Relaxed point defects in Ba4TiHfPt2O12 (R-3m)

Each is one defect in a periodic cell, named by the atoms that it adds and removes. Nearby atoms may have rearranged, and its site needn't be the most stable one. Unless it was free, the lattice is the bulk crystal's, which may come from another functional.

One O vacancy (Ba12Hf3O35Pt6Ti3, charge +2), loosely relaxed in r2SCAN+rVV10:
59
Lattice="-8.5646 -4.9448 0 -8.5646 4.9448 0 -2.8549 -1.6483 -9.3325" pbc="T T T"
Ba -11.395 -3.313 -8.182
O -8.527 -3.311 -8.224
O -14.326 -3.19 -8.178
Ba -5.672 -3.23 -8.201
O -18.532 -0.853 -8.221
O -9.988 -0.87 -8.2
O -12.975 -0.823 -8.175
O -7.165 -0.834 -8.191
O -4.244 -0.812 -8.191
Ba -8.606 1.575 -8.191
O -11.429 1.677 -8.192
Pt -8.628 -4.911 -6.996
Pt -11.442 -0.011 -7.038
Pt -5.714 0.023 -7.033
O -17.101 -1.644 -5.893
O -11.427 -1.643 -5.856
Ba -8.561 -1.636 -5.88
O -5.706 -1.613 -5.868
O -15.698 0.792 -5.899
O -12.836 0.817 -5.858
O -10.017 0.795 -5.867
O -7.127 0.825 -5.857
Ba -11.43 3.288 -5.871
O -12.866 -4.117 -5.848
O -9.998 -4.133 -5.829
Ba -14.256 -1.663 -5.813
Hf -5.706 -3.291 -4.679
Hf -8.568 1.642 -4.661
Hf -11.458 -3.278 -4.615
O -9.963 -2.471 -3.485
O -7.157 -2.466 -3.494
O -14.279 -0.006 -3.469
Ba -11.43 0.021 -3.503
O -8.566 -0.021 -3.48
Ba -5.718 -0.005 -3.458
O -2.856 -0.032 -3.463
O -12.831 2.479 -3.478
O -10.009 2.47 -3.464
O -7.097 2.483 -3.474
O -12.843 -2.435 -3.432
Ba -17.132 -0.008 -3.446
Pt -8.542 -1.666 -2.325
Pt -14.278 -1.629 -2.273
Pt -11.429 3.286 -2.286
Ba -5.74 -3.278 -1.193
O -9.975 -0.837 -1.169
Ba -11.43 -3.344 -1.121
O -8.558 -3.331 -1.146
O -15.743 -0.814 -1.135
O -7.111 -0.815 -1.145
O -4.311 -0.812 -1.133
O -1.414 -0.808 -1.13
O -11.474 1.604 -1.068
O -5.71 1.622 -1.132
Ba -8.536 1.68 -1.139
O -12.86 -0.742 -1.038
Ti -11.246 -0.101 -0.14
Ti -8.566 -4.943 -0.009
Ti -5.718 -0.001 -0.015

One O vacancy (Ba12Hf3O35Pt6Ti3), loosely relaxed in r2SCAN+rVV10:
59
Lattice="-8.5646 -4.9448 0 -8.5646 4.9448 0 -2.8549 -1.6483 -9.3325" pbc="T T T"
Ti -8.559 -1.686 -9.325
O -8.514 -3.285 -8.251
O -18.541 -0.872 -8.251
Ba -5.682 -3.254 -8.201
O -14.321 -3.205 -8.176
O -9.997 -0.876 -8.195
O -12.964 -0.822 -8.168
O -7.167 -0.837 -8.197
O -4.247 -0.808 -8.188
Ba -8.593 1.605 -8.193
O -11.428 1.678 -8.197
Ba -11.346 -3.348 -8.127
Pt -16.974 -0.09 -7.174
Pt -11.441 0 -7.035
Pt -5.722 0.015 -7.03
O -17.07 -1.68 -5.913
Ba -8.592 -1.709 -5.885
O -5.707 -1.614 -5.868
Ba -2.816 -1.592 -5.888
O -15.644 0.786 -5.917
O -10.015 0.792 -5.87
O -12.913 -4.108 -5.828
Ba -14.28 -1.649 -5.839
O -11.462 -1.607 -5.833
O -12.809 0.843 -5.845
O -7.137 0.791 -5.847
O -10.085 -4.076 -5.743
Hf -5.709 -3.295 -4.693
Hf -8.564 1.647 -4.684
Hf -11.447 -3.282 -4.634
Ba -8.596 -4.937 -3.515
O -7.178 -2.464 -3.504
O -4.278 -2.462 -3.474
O -14.285 0.003 -3.469
Ba -11.436 0.02 -3.496
O -8.579 -0.011 -3.468
Ba -5.719 0.003 -3.453
O -10.013 2.478 -3.483
O -7.114 2.487 -3.472
O -12.886 -2.427 -3.42
O -10.007 -2.434 -3.43
O -2.892 -0.021 -3.428
Pt -8.549 -1.653 -2.31
Pt -14.286 -1.628 -2.275
Pt -11.429 3.285 -2.286
Ba -5.725 -3.291 -1.162
O -7.1 -0.815 -1.15
Ba -11.43 -3.342 -1.119
O -8.562 -3.321 -1.147
O -15.767 -0.803 -1.142
O -9.972 -0.825 -1.136
O -4.303 -0.798 -1.144
O -1.414 -0.81 -1.139
O -12.854 -0.75 -1.051
O -11.452 1.594 -1.08
O -5.719 1.63 -1.129
Ba -8.53 1.685 -1.138
Ti -11.261 -0.091 -0.105
Ti -17.092 0.01 -0.012

One O vacancy (Ba12Hf3O35Pt6Ti3, charge +1, atomic moments summing to 0.8 μB), loosely relaxed in r2SCAN+rVV10:
59
Lattice="-8.5646 -4.9448 0 -8.5646 4.9448 0 -2.8549 -1.6483 -9.3325" pbc="T T T"
Ba -11.377 -3.327 -8.161
O -8.538 -3.282 -8.224
O -14.327 -3.195 -8.177
Ba -5.686 -3.236 -8.199
O -18.557 -0.856 -8.223
O -9.993 -0.862 -8.202
O -12.974 -0.824 -8.172
O -7.169 -0.83 -8.195
O -4.254 -0.816 -8.196
Ba -8.607 1.593 -8.189
O -11.435 1.678 -8.194
Pt -17.097 -0.021 -7.068
Pt -11.443 -0.006 -7.038
Pt -5.72 0.021 -7.033
O -17.097 -1.658 -5.886
Ba -8.572 -1.662 -5.885
O -5.707 -1.612 -5.867
Ba -2.849 -1.633 -5.879
O -15.68 0.795 -5.892
O -12.828 0.824 -5.852
O -10.019 0.794 -5.867
O -7.13 0.815 -5.853
O -12.882 -4.115 -5.842
O -10.018 -4.116 -5.809
Ba -14.264 -1.659 -5.819
O -11.44 -1.63 -5.849
Hf -5.708 -3.294 -4.683
Hf -8.566 1.645 -4.67
Hf -11.436 -3.29 -4.64
Ba -8.575 -4.948 -3.469
O -9.977 -2.459 -3.468
O -7.159 -2.464 -3.491
O -4.271 -2.467 -3.474
O -14.277 -0.003 -3.466
Ba -11.435 0.016 -3.504
O -8.569 -0.019 -3.476
Ba -5.714 0 -3.457
O -2.866 -0.032 -3.453
O -10.009 2.466 -3.468
O -7.101 2.483 -3.471
O -12.856 -2.442 -3.438
Pt -8.543 -1.662 -2.32
Pt -14.274 -1.631 -2.276
Pt -11.428 3.282 -2.285
Ba -5.739 -3.281 -1.169
O -9.975 -0.834 -1.161
Ba -11.432 -3.347 -1.124
O -8.561 -3.328 -1.147
O -15.747 -0.811 -1.138
O -7.109 -0.812 -1.147
O -4.309 -0.806 -1.138
O -1.411 -0.811 -1.132
O -11.469 1.599 -1.068
O -5.711 1.624 -1.13
Ba -8.531 1.686 -1.137
O -12.857 -0.745 -1.043
Ti -11.248 -0.101 -0.129
Ti -8.552 -4.938 -0.004
Ti -5.714 -0.015 -0.003
